Relaxed structures: I41/a SrWO4(001) on Fm-3m LiBr(100)

1 cell of SrWO4(001) on 2 of LiBr(100), with [010] along [001]; the film is strained by +0.7% and +0.7% in the plane and −0.9% along its normal. The learned potential PET-MAD placed the film on the substrate, for up to three pairs of terminations. DFT then relaxed up to 6 Å on each side of the interface, with the rest of the substrate held and the rest of the film rigid, and the same atoms of each slab alone.

The interface (14 Br, 14 Li, 28 O, 7 Sr and 7 W atoms), relaxed in r2SCAN+rVV10:
70
Lattice="3.8478 3.8478 0 -3.8478 3.8478 0 0 0 51.2" pbc="T T F"
Br -1.922 5.768 6.723
Br 1.925 5.768 6.723
Li 0.002 0.001 6.958
Li 0.002 3.849 6.958
Li -1.912 1.931 9.437
Li -1.912 5.779 9.437
Br 0.002 3.845 9.521
Br 0.002 7.692 9.521
Li 0 0 12.204
Br -1.924 1.924 12.204
Br 1.924 1.924 12.204
Li 0 3.848 12.204
Br 0 0 14.924
Li -1.924 1.924 14.924
Li 1.924 1.924 14.924
Br 0 3.848 14.924
Li 0 0 17.645
Br -1.924 1.924 17.645
Br 1.924 1.924 17.645
Li 0 3.848 17.645
Li 1.94 1.978 20.345
Li 1.906 5.721 20.346
Br -0.039 3.834 20.351
Br -3.809 3.861 20.352
Br 1.984 2.083 23.061
Li -0.184 3.777 23.066
Li -3.661 3.919 23.067
Br 1.865 5.61 23.062
O -0.46 3.679 25.022
O -3.385 4.013 25.023
Sr 1.926 3.844 25.905
W -1.922 3.844 26.014
O -2.175 2.33 26.949
O -1.669 5.357 26.952
O -0.313 0.439 27.866
O 0.318 3.399 27.865
W 0.003 1.919 28.828
Sr 0.003 5.767 28.865
O 1.446 1.593 29.829
O -1.44 2.247 29.827
O 3.386 3.534 30.802
O 0.467 4.152 30.802
Sr -1.921 3.842 31.788
W 1.927 3.841 31.791
O 1.623 2.378 32.778
O 2.236 5.303 32.776
O -0.3 4.303 33.732
O 0.314 7.227 33.734
Sr 0.003 1.918 34.722
W 0.003 5.765 34.72
O 1.463 5.457 35.71
O -1.458 6.076 35.707
O -0.461 3.534 36.667
O -3.381 4.152 36.667
W -1.921 3.841 37.656
Sr 1.927 3.842 37.653
O -2.225 2.378 38.643
O -1.612 5.303 38.642
O -0.327 0.467 39.619
O 0.338 3.368 39.62
W 0.002 1.918 40.605
Sr 0.002 5.767 40.607
O 1.473 1.599 41.571
O -1.468 2.24 41.571
O 3.464 3.545 42.559
O 0.391 4.144 42.556
Sr -1.922 3.843 43.51
W 1.926 3.842 43.469
O 1.698 2.402 44.463
O 2.151 5.279 44.467

The strained slab of I41/a SrWO4(001) alone (28 O, 7 Sr and 7 W atoms), relaxed in r2SCAN+rVV10:
42
Lattice="3.8478 3.8478 0 -3.8478 3.8478 0 0 0 33.6" pbc="T T F"
O -0.498 3.62 7.067
O -3.349 4.07 7.068
Sr 1.925 3.842 8.018
W -1.923 3.844 8.079
O -2.214 2.302 8.99
O -1.632 5.383 8.994
O -0.308 0.442 9.94
O 0.313 3.395 9.94
W 0.003 1.918 10.909
Sr 0.003 5.766 10.93
O 1.449 1.591 11.904
O -1.443 2.245 11.902
O 3.387 3.533 12.88
O 0.467 4.151 12.881
Sr -1.92 3.84 13.866
W 1.927 3.84 13.869
O 1.623 2.377 14.856
O 2.236 5.302 14.855
O -0.3 4.301 15.81
O 0.314 7.225 15.812
Sr 0.003 1.917 16.8
W 0.003 5.763 16.798
O 1.463 5.456 17.788
O -1.458 6.074 17.785
O -0.461 3.533 18.745
O -3.381 4.151 18.745
W -1.921 3.84 19.734
Sr 1.927 3.84 19.731
O -2.225 2.377 20.721
O -1.611 5.302 20.72
O -0.326 0.465 21.697
O 0.338 3.367 21.698
W 0.003 1.916 22.683
Sr 0.002 5.766 22.685
O 1.473 1.598 23.649
O -1.468 2.239 23.649
O 3.464 3.544 24.637
O 0.391 4.143 24.634
W 1.926 3.841 25.547
Sr -1.922 3.842 25.588
O 1.699 2.401 26.541
O 2.151 5.278 26.545
